Relaxed crystal structures

CrVO3 (R-3), relaxed in HSE06:
{"group": "R-3", "cell": {"a": 4.978, "c": 13.757}, "sites": [["V", "6c", 0, 0, 0.3506], ["Cr", "6c", 0, 0, 0.1532], ["O", "18f", 0.3057, 0.0014, 0.2489]]}

CrVO3 (R3c), relaxed in HSE06:
{"group": "R3c", "cell": {"a": 4.975, "c": 13.758}, "sites": [["V", "6a", 0, 0, 0.35], ["Cr", "6a", 0, 0, 0.1528], ["O", "18b", 0.3029, -0.0056, 0.2494]]}

CoCrO3 (R-3), relaxed in HSE06:
{"group": "R-3", "cell": {"a": 4.837, "c": 13.295}, "sites": [["Cr", "6c", 0, 0, 0.3502], ["Co", "6c", 0, 0, 0.1563], ["O", "18f", 0.3082, 0.0078, 0.2473]]}

ScCrO3 (R-3), relaxed in HSE06:
{"group": "R-3", "cell": {"a": 5.145, "c": 13.905}, "sites": [["Sc", "6c", 0, 0, 0.3604], ["Cr", "6c", 0, 0, 0.1557], ["O", "18f", 0.3065, 0.0127, 0.2468]]}

NiMnO3 (Ibca), relaxed in HSE06:
{"group": "Ibca", "cell": {"a": 9.011, "b": 9.086, "c": 9.408}, "sites": [["Mn", "8b", 0.25, 0.25, 0.25], ["Mn", "8c", 0.9552, 0, 0.25], ["Ni", "8d", 0.25, 0.9614, 0], ["Ni", "8e", 0, 0.25, 0.9656], ["O", "16f", 0.3893, 0.1569, 0.3741], ["O", "16f", 0.3914, 0.3868, 0.1669], ["O", "16f", 0.1681, 0.3865, 0.3752]]}
